Relaxed structures: F-43m GaSb(110) on Fm-3m PbTe(100)

5 cells of GaSb(110) on 6 of PbTe(100), with [1-11] along [01-3]; the film is strained by +1.1% and −4.7% in the plane and +0.6% along its normal. The learned potential PET-MAD placed the film on the substrate, for up to three pairs of terminations. DFT then relaxed up to 6 Å on each side of the interface, with the rest of the substrate held and the rest of the film rigid, and the same atoms of each slab alone.

The interface (55 Ga, 42 Pb, 55 Sb and 42 Te atoms), relaxed in r2SCAN+rVV10:
194
Lattice="4.6017 9.2034 0 -9.2034 9.2034 0 0 0 60.48" pbc="T T F"
Te -2.306 6.905 7.911
Te 2.296 6.905 7.911
Te -6.907 11.506 7.911
Te -2.306 11.506 7.911
Te 2.296 11.506 7.911
Te -2.306 16.108 7.911
Pb -0.006 0.011 8.061
Pb -4.607 4.613 8.061
Pb -0.006 4.613 8.061
Pb -4.607 9.214 8.061
Pb -0.006 9.214 8.061
Pb -4.607 13.816 8.061
Pb -2.298 2.302 11.033
Pb -6.9 6.903 11.033
Pb -2.298 6.903 11.033
Pb 2.304 6.903 11.033
Pb -6.9 11.505 11.033
Pb -2.298 11.505 11.033
Te 0 4.597 11.132
Te -4.602 9.199 11.132
Te 0 9.199 11.132
Te -4.602 13.801 11.132
Te 0 13.801 11.132
Te -4.602 18.402 11.132
Pb 0 0 14.426
Te -2.301 2.301 14.426
Pb -4.602 4.602 14.426
Pb 0 4.602 14.426
Te -6.902 6.903 14.426
Te -2.301 6.902 14.426
Te 2.301 6.902 14.426
Pb -4.602 9.203 14.426
Pb 0 9.203 14.426
Te -6.902 11.504 14.426
Te -2.301 11.504 14.426
Pb -4.602 13.805 14.426
Te 0 0 17.679
Pb -2.301 2.301 17.679
Te -4.602 4.602 17.679
Te 0 4.602 17.679
Pb -6.902 6.902 17.679
Pb -2.301 6.902 17.679
Pb 2.301 6.902 17.679
Te -4.602 9.203 17.679
Te 0 9.203 17.679
Pb -6.902 11.504 17.679
Pb -2.301 11.504 17.679
Te -4.602 13.805 17.679
Pb 0 0 20.933
Te -2.301 2.301 20.933
Pb -4.602 4.602 20.933
Pb 0 4.602 20.933
Te -6.902 6.902 20.933
Te -2.301 6.902 20.933
Te 2.301 6.902 20.933
Pb -4.602 9.203 20.933
Pb 0 9.203 20.933
Te -6.902 11.504 20.933
Te -2.301 11.504 20.933
Pb -4.602 13.805 20.933
Te -4.613 4.611 24.109
Pb -6.8 6.899 24.065
Te -0.009 9.253 24.11
Pb -2.314 11.553 24.059
Pb -2.298 2.361 24.175
Te 0.061 4.583 24.236
Pb -2.285 6.875 24.199
Te -4.563 9.2 24.215
Pb -6.835 11.463 24.187
Te -4.59 13.847 24.182
Pb 2.246 6.932 24.3
Te -9.158 9.21 24.32
Te -2.333 2.392 27.228
Te -2.145 6.879 27.265
Pb 0.005 9.265 27.263
Pb 4.487 9.302 27.427
Pb -4.713 13.915 27.39
Pb 0.044 4.47 27.504
Te 2.141 7.116 27.461
Te -6.803 11.382 27.621
Pb -4.452 4.639 27.67
Pb -4.275 9.137 27.845
Te -6.939 7.053 28.056
Te -2.498 11.864 28.266
Ga -3.948 5.46 30.349
Sb -0.374 2.845 30.398
Sb 0.487 10.159 30.373
Sb -5.755 13.859 30.412
Sb -3.222 8.023 30.545
Ga -7.018 11.606 30.508
Ga -3.298 12.995 30.606
Sb -1.941 15.251 30.695
Ga -0.689 7.965 31.03
Ga 2.972 9.851 30.992
Ga -7.367 7.657 32.632
Sb -6.26 10.009 32.555
Sb -3.498 4.418 32.744
Ga 2.807 5.766 32.697
Sb 0.224 6.213 32.736
Sb 3.882 8.137 32.734
Ga -3.739 9.363 32.734
Ga -0.96 3.879 32.761
Ga -0.011 11.278 32.759
Sb -2.575 11.697 32.764
Ga -6.886 11.256 34.83
Sb -2.117 15.497 34.843
Sb -0.229 2.58 34.911
Ga -4.171 5.751 34.901
Ga -0.473 7.586 34.895
Sb -3.034 8.083 34.912
Ga 3.218 9.465 34.922
Sb 0.663 9.924 34.901
Ga -3.224 13.131 34.882
Sb -5.78 13.624 34.882
Ga -0.918 3.92 37.058
Sb -3.473 4.423 37.058
Ga 2.764 5.76 37.058
Sb 0.209 6.264 37.058
Ga -7.36 7.601 37.058
Sb 3.89 8.104 37.058
Ga -3.679 9.442 37.058
Sb -6.234 9.945 37.058
Ga 0.003 11.282 37.058
Sb -2.552 11.786 37.058
Sb -0.251 2.582 39.232
Ga -4.139 5.76 39.232
Ga -0.457 7.601 39.232
Sb -3.012 8.104 39.232
Ga 3.224 9.442 39.232
Sb 0.669 9.945 39.232
Ga -6.9 11.282 39.232
Ga -3.218 13.123 39.232
Sb -5.773 13.627 39.232
Sb -2.092 15.467 39.232
Ga -0.918 3.92 41.405
Sb -3.473 4.423 41.406
Ga 2.764 5.76 41.405
Sb 0.209 6.264 41.406
Ga -7.36 7.601 41.405
Sb 3.89 8.104 41.406
Ga -3.679 9.442 41.405
Sb -6.234 9.945 41.406
Ga 0.003 11.282 41.405
Sb -2.552 11.786 41.406
Sb -0.251 2.582 43.579
Ga -4.139 5.76 43.579
Ga -0.457 7.601 43.579
Sb -3.012 8.104 43.579
Ga 3.224 9.442 43.579
Sb 0.669 9.945 43.579
Ga -6.9 11.282 43.579
Ga -3.218 13.123 43.579
Sb -5.773 13.627 43.579
Sb -2.092 15.467 43.579
Ga -0.918 3.92 45.753
Sb -3.473 4.423 45.753
Ga 2.764 5.76 45.753
Sb 0.209 6.264 45.753
Ga -7.36 7.601 45.753
Sb 3.89 8.104 45.753
Ga -3.679 9.442 45.753
Sb -6.234 9.945 45.753
Ga 0.003 11.282 45.753
Sb -2.552 11.786 45.753
Sb -0.261 2.606 47.95
Ga -4.143 5.772 47.906
Ga -0.461 7.613 47.906
Sb -3.022 8.128 47.95
Ga 3.22 9.454 47.906
Sb 0.66 9.968 47.95
Ga -6.904 11.294 47.906
Ga -3.222 13.135 47.906
Sb -5.783 13.65 47.95
Sb -2.101 15.49 47.95
Sb -3.466 4.417 50.063
Sb 0.216 6.258 50.063
Sb 3.897 8.099 50.063
Sb -6.227 9.939 50.063
Sb -2.546 11.78 50.063
Ga -0.9 3.894 50.205
Ga 2.781 5.735 50.205
Ga -7.343 7.575 50.205
Ga -3.661 9.416 50.205
Ga 0.02 11.257 50.205
Ga -4.36 6.188 51.743
Ga -0.679 8.028 51.743
Ga 3.002 9.869 51.743
Ga -7.121 11.71 51.743
Ga -3.44 13.55 51.743
Sb -0.356 2.779 52.563
Sb -3.117 8.302 52.563
Sb 0.565 10.142 52.563
Sb -5.878 13.823 52.563
Sb -2.196 15.664 52.563

The strained slab of F-43m GaSb(110) alone (55 Ga and 55 Sb atoms), relaxed in r2SCAN+rVV10:
110
Lattice="4.6017 9.2034 0 -9.2034 9.2034 0 0 0 35.84" pbc="T T F"
Sb -0.319 2.818 6.768
Sb -3.08 8.34 6.768
Sb 0.601 10.181 6.768
Sb -5.841 13.862 6.768
Sb -2.16 15.702 6.768
Ga -4.322 6.22 7.575
Ga -0.64 8.061 7.575
Ga 3.041 9.902 7.575
Ga -7.082 11.742 7.574
Ga -3.402 13.583 7.575
Ga -0.871 3.93 9.131
Ga 2.81 5.771 9.131
Ga -7.313 7.612 9.131
Ga -3.632 9.452 9.131
Ga 0.05 11.293 9.131
Sb -3.431 4.449 9.267
Sb 0.25 6.289 9.267
Sb 3.932 8.13 9.267
Sb -6.192 9.971 9.267
Sb -2.51 11.811 9.267
Sb -0.228 2.643 11.374
Ga -4.114 5.815 11.426
Ga -0.433 7.655 11.426
Sb -2.988 8.166 11.374
Ga 3.249 9.496 11.426
Sb 0.693 10.006 11.374
Ga -6.875 11.337 11.426
Ga -3.194 13.177 11.426
Sb -5.75 13.688 11.374
Sb -2.068 15.528 11.374
Ga -0.885 3.959 13.573
Sb -3.44 4.463 13.573
Ga 2.797 5.8 13.573
Sb 0.242 6.303 13.573
Ga -7.327 7.641 13.573
Sb 3.923 8.144 13.573
Ga -3.646 9.481 13.573
Sb -6.201 9.985 13.573
Ga 0.036 11.322 13.573
Sb -2.519 11.825 13.573
Sb -0.219 2.622 15.747
Ga -4.106 5.8 15.747
Ga -0.424 7.64 15.747
Sb -2.979 8.144 15.747
Ga 3.257 9.481 15.747
Sb 0.702 9.985 15.747
Ga -6.867 11.322 15.747
Ga -3.186 13.162 15.747
Sb -5.74 13.666 15.747
Sb -2.059 15.507 15.747
Ga -0.885 3.959 17.92
Sb -3.44 4.463 17.921
Ga 2.797 5.8 17.92
Sb 0.242 6.303 17.921
Ga -7.327 7.641 17.92
Sb 3.923 8.144 17.921
Ga -3.646 9.481 17.92
Sb -6.201 9.985 17.921
Ga 0.036 11.322 17.92
Sb -2.519 11.825 17.921
Sb -0.219 2.622 20.094
Ga -4.106 5.8 20.094
Ga -0.424 7.64 20.094
Sb -2.979 8.144 20.094
Ga 3.257 9.481 20.094
Sb 0.702 9.985 20.094
Ga -6.867 11.322 20.094
Ga -3.186 13.162 20.094
Sb -5.74 13.666 20.094
Sb -2.059 15.507 20.094
Ga -0.885 3.959 22.268
Sb -3.44 4.463 22.268
Ga 2.797 5.8 22.268
Sb 0.242 6.303 22.268
Ga -7.327 7.641 22.268
Sb 3.923 8.144 22.268
Ga -3.646 9.481 22.268
Sb -6.201 9.985 22.268
Ga 0.036 11.322 22.268
Sb -2.519 11.825 22.268
Ga -4.11 5.812 24.421
Ga -0.429 7.653 24.421
Ga 3.253 9.493 24.421
Ga -6.871 11.334 24.421
Ga -3.19 13.175 24.421
Sb -0.228 2.645 24.465
Sb -2.989 8.167 24.465
Sb 0.693 10.008 24.465
Sb -5.75 13.689 24.465
Sb -2.068 15.53 24.465
Sb -3.433 4.457 26.578
Sb 0.248 6.298 26.578
Sb 3.93 8.138 26.578
Sb -6.194 9.979 26.578
Sb -2.513 11.82 26.578
Ga -0.867 3.934 26.719
Ga 2.814 5.774 26.719
Ga -7.31 7.615 26.719
Ga -3.628 9.456 26.719
Ga 0.053 11.296 26.719
Ga -4.327 6.227 28.258
Ga -0.646 8.068 28.258
Ga 3.035 9.908 28.258
Ga -7.088 11.749 28.258
Ga -3.407 13.59 28.258
Sb -0.323 2.819 29.078
Sb -3.084 8.341 29.078
Sb 0.598 10.182 29.078
Sb -5.845 13.863 29.078
Sb -2.163 15.704 29.078
